Relaxed structures: P-3m1 Ag2F(01-11) on F-43m BeSe(110)

6 cells of Ag2F(01-11) on 6 of BeSe(110), with [2-1-10] along [1-1-1]; the film is strained by +0.8% and +0.2% in the plane and −0.2% along its normal. The learned potential PET-MAD placed the film on the substrate, for up to three pairs of terminations. DFT then relaxed up to 6 Å on each side of the interface, with the rest of the substrate held and the rest of the film rigid, and the same atoms of each slab alone.

The interface (60 Ag, 60 Be, 30 F and 60 Se atoms), relaxed in r2SCAN+rVV10:
210
Lattice="7.291 5.1555 0 -7.291 10.311 0 0 0 43.2" pbc="T T F"
Se 0.002 1.208 7.287
Se -3.643 6.363 7.287
Se 0.002 6.363 7.287
Se 3.648 6.363 7.287
Se -3.643 11.519 7.287
Se 0.002 11.519 7.287
Be 1.825 2.209 7.835
Be -1.821 7.365 7.835
Be 1.825 7.365 7.835
Be 5.47 7.365 7.835
Be -1.821 12.52 7.835
Be 1.825 12.52 7.835
Be 0.003 0.011 9.165
Se -1.821 3.871 9.227
Se 1.824 3.871 9.227
Se 5.47 3.871 9.227
Be -3.643 5.167 9.165
Be 0.003 5.167 9.165
Be 3.648 5.167 9.165
Se -5.467 9.027 9.227
Se -1.821 9.027 9.227
Se 1.824 9.027 9.227
Be -3.643 10.322 9.165
Be 0.003 10.322 9.165
Se 0.001 1.28 11.034
Se -3.645 6.436 11.034
Se 0.001 6.436 11.034
Se 3.646 6.436 11.034
Se -3.645 11.591 11.034
Se 0.001 11.591 11.034
Be 1.824 2.573 11.056
Be -1.821 7.729 11.056
Be 1.824 7.729 11.056
Be 5.47 7.729 11.056
Be -1.821 12.884 11.056
Be 1.824 12.884 11.056
Be 0 0 12.856
Se -1.823 3.867 12.856
Se 1.823 3.867 12.856
Se 5.468 3.867 12.856
Be -3.646 5.155 12.856
Be 0 5.155 12.856
Be 3.646 5.155 12.856
Se -5.468 9.022 12.856
Se -1.823 9.022 12.856
Se 1.823 9.022 12.856
Be -3.646 10.311 12.856
Be 0 10.311 12.856
Se 0 1.289 14.678
Be -1.823 2.578 14.678
Be 1.823 2.578 14.678
Se -3.646 6.444 14.678
Se 0 6.444 14.678
Se 3.646 6.444 14.678
Be -5.468 7.733 14.678
Be -1.823 7.733 14.678
Be 1.823 7.733 14.678
Se -3.646 11.6 14.678
Se 0 11.6 14.678
Be -1.823 12.889 14.678
Be 0 0 16.501
Se -1.823 3.867 16.501
Se 1.823 3.867 16.501
Se 5.468 3.867 16.501
Be -3.646 5.155 16.501
Be 0 5.155 16.501
Be 3.646 5.155 16.501
Se -5.468 9.022 16.501
Se -1.823 9.022 16.501
Se 1.823 9.022 16.501
Be -3.646 10.311 16.501
Be 0 10.311 16.501
Se 0 1.289 18.324
Be -1.823 2.578 18.324
Be 1.823 2.578 18.324
Se -3.646 6.444 18.324
Se 0 6.444 18.324
Se 3.646 6.444 18.324
Be -5.468 7.733 18.324
Be -1.823 7.733 18.324
Be 1.823 7.733 18.324
Se -3.646 11.6 18.324
Se 0 11.6 18.324
Be -1.823 12.889 18.324
Be 0.002 0.001 20.129
Se 1.826 3.868 20.148
Se 5.468 3.87 20.142
Be -0.009 5.154 20.143
Be 3.643 5.17 20.143
Se -5.472 9.015 20.146
Se -1.825 9.021 20.146
Se 1.824 9.014 20.14
Be -3.646 10.299 20.115
Be 0.007 10.295 20.121
Be 3.65 10.296 20.13
Se -1.819 3.85 20.163
Se -3.64 6.406 21.931
Se -0.01 6.442 21.94
Be -1.839 7.676 21.94
Se -3.643 11.619 21.941
Se 0.004 1.315 21.962
Be 1.823 2.591 21.986
Se 3.646 6.481 21.978
Be -5.43 7.679 21.956
Be 1.78 7.755 22.004
Se -0.003 11.602 21.956
Be -1.814 12.888 21.963
Be -1.819 2.613 22.053
Be 3.684 4.874 23.416
Be -3.659 10.025 23.37
Be 0.01 10.014 23.431
Be 0.011 15.173 23.38
Se 1.847 3.836 23.816
Be 0.022 5.232 23.824
Se -5.458 8.953 23.799
Be 3.649 10.285 23.812
Se -1.786 14.108 23.839
Se -1.811 3.826 23.898
Se -1.85 8.958 23.861
Se 1.792 8.959 23.858
F -3.581 6.069 24.958
F 0.125 6.104 25.02
Ag 4.72 7.587 26.212
F -5.086 11.066 26.162
Ag 2.357 3.122 26.408
Ag 2.203 5.967 26.432
Ag -0.086 9.247 26.393
Ag -2.794 10.349 26.441
Ag -0.341 12.028 26.379
Ag -0.046 1.289 26.516
Ag -0.287 4.041 26.457
Ag 4.758 4.794 26.454
Ag -2.541 7.666 26.505
Ag -5.185 8.543 26.455
F -2.654 12.651 26.466
F -0.195 14.424 26.498
Ag 2.147 10.845 26.643
F 2.544 8.418 26.665
F -1.57 5.868 27.342
F 0.295 8.169 28.606
Ag 5.405 6.461 28.736
Ag -4.484 10.154 28.744
F 0.524 0.556 28.822
F 2.87 2.267 28.773
Ag 0.577 2.989 28.837
F 5.308 4.041 28.814
Ag -2.045 4.07 28.775
Ag 2.984 4.726 28.784
Ag 0.377 5.803 28.763
Ag -4.268 7.384 28.816
Ag 2.779 7.576 28.805
Ag -1.901 9.099 28.812
F 3.074 10.171 28.818
Ag 0.493 10.787 28.827
Ag -2.084 11.927 28.795
Ag 0.355 13.589 28.782
F 1.101 2.269 31.121
F 3.531 3.987 31.121
F 5.961 5.706 31.121
Ag -1.455 5.83 31.076
F -3.76 6.565 31.121
Ag 0.975 7.549 31.076
F -1.33 8.284 31.121
Ag 3.406 9.267 31.076
F 1.101 10.002 31.121
Ag -6.316 10.127 31.076
Ag -3.885 11.845 31.076
Ag -1.455 13.564 31.076
Ag -1.213 3.008 31.154
Ag 1.218 4.727 31.154
Ag 3.648 6.445 31.154
Ag -3.643 9.023 31.154
Ag -1.213 10.742 31.154
Ag 1.218 12.46 31.154
Ag 1.591 1.552 33.406
F -0.746 2.317 33.419
Ag 4.021 3.271 33.406
F 1.684 4.036 33.419
Ag 6.452 4.989 33.406
Ag -3.27 5.848 33.406
F 4.114 5.754 33.419
Ag -0.839 7.567 33.406
F -3.177 8.332 33.419
Ag 1.591 9.286 33.406
F -0.746 10.05 33.419
F 1.684 11.769 33.419
Ag -0.636 4.737 33.504
Ag 1.795 6.455 33.504
Ag 4.225 8.174 33.504
Ag -5.496 9.033 33.504
Ag -3.066 10.751 33.504
Ag -0.636 12.47 33.504
Ag -0.213 1.543 35.742
Ag 2.218 3.261 35.742
Ag 4.648 4.98 35.742
Ag -2.643 7.557 35.742
Ag -0.212 9.276 35.742
Ag 2.218 10.994 35.742
Ag -2.44 4.722 35.822
Ag -0.009 6.441 35.822
Ag 2.421 8.159 35.822
Ag -4.87 10.737 35.822
Ag -2.44 12.455 35.822
Ag -0.009 14.174 35.822
F -0.105 3.99 35.95
F 2.325 5.709 35.95
F 4.755 7.427 35.95
F -4.966 8.286 35.95
F -2.536 10.005 35.95
F -0.105 11.723 35.95

The strained slab of P-3m1 Ag2F(01-11) alone (60 Ag and 30 F atoms), relaxed in r2SCAN+rVV10:
90
Lattice="7.291 5.1555 0 -7.291 10.311 0 0 0 23.04" pbc="T T F"
F -2.584 4.896 6.738
F -0.152 6.611 6.744
F 2.275 8.334 6.737
F -5.012 10.909 6.738
F -2.582 12.629 6.738
F -0.154 14.35 6.737
Ag -0.243 4.155 6.818
Ag 2.191 5.875 6.818
Ag 4.618 7.593 6.818
Ag -5.103 8.453 6.819
Ag -2.671 10.172 6.819
Ag -0.241 11.891 6.819
Ag -0.055 1.319 6.909
Ag 2.375 3.036 6.909
Ag 4.805 4.755 6.909
Ag -2.485 7.333 6.911
Ag -0.056 9.051 6.91
Ag 2.375 10.771 6.909
Ag -2.051 4.135 9.135
Ag 0.379 5.854 9.135
Ag 2.81 7.573 9.135
Ag -4.481 10.151 9.135
Ag -2.05 11.87 9.135
Ag 0.379 13.588 9.135
F 0.486 0.557 9.22
F 2.916 2.276 9.22
Ag 0.566 3.028 9.228
F 5.346 3.995 9.22
Ag 2.996 4.746 9.229
Ag 5.427 6.465 9.228
F -1.946 6.571 9.221
Ag -4.295 7.324 9.229
F 0.486 8.29 9.221
Ag -1.864 9.043 9.229
F 2.916 10.008 9.22
Ag 0.567 10.761 9.229
F 1.088 2.29 11.531
F 3.518 4.008 11.531
F 5.948 5.727 11.531
Ag -1.468 5.851 11.487
F -3.773 6.586 11.531
Ag 0.963 7.57 11.487
F -1.343 8.304 11.531
Ag 3.393 9.288 11.487
F 1.088 10.023 11.531
Ag -6.328 10.148 11.487
Ag -3.898 11.866 11.487
Ag -1.468 13.585 11.487
Ag -1.225 3.029 11.565
Ag 1.205 4.748 11.565
Ag 3.635 6.466 11.565
Ag -3.656 9.044 11.565
Ag -1.225 10.762 11.565
Ag 1.205 12.481 11.565
Ag 1.578 1.573 13.817
F -0.759 2.338 13.83
Ag 4.009 3.292 13.817
F 1.671 4.056 13.83
Ag 6.439 5.01 13.817
F 4.102 5.775 13.83
Ag -3.282 5.869 13.817
Ag -0.852 7.588 13.817
F -3.189 8.353 13.83
Ag 1.578 9.306 13.817
F -0.759 10.071 13.83
F 1.671 11.79 13.83
Ag -0.648 4.757 13.915
Ag 1.782 6.476 13.915
Ag 4.212 8.194 13.915
Ag -5.509 9.054 13.915
Ag -3.079 10.772 13.915
Ag -0.648 12.491 13.915
Ag -0.225 1.563 16.152
Ag 2.205 3.282 16.152
Ag -2.452 4.743 16.232
Ag 4.635 5 16.152
Ag -0.022 6.461 16.232
Ag -2.656 7.578 16.152
Ag 2.408 8.18 16.232
Ag -0.225 9.297 16.152
Ag -4.883 10.758 16.232
Ag 2.205 11.015 16.152
Ag -2.452 12.476 16.232
Ag -0.022 14.195 16.232
F -0.118 4.011 16.361
F 2.312 5.729 16.361
F 4.743 7.448 16.361
F -4.979 8.307 16.361
F -2.548 10.026 16.361
F -0.118 11.744 16.361
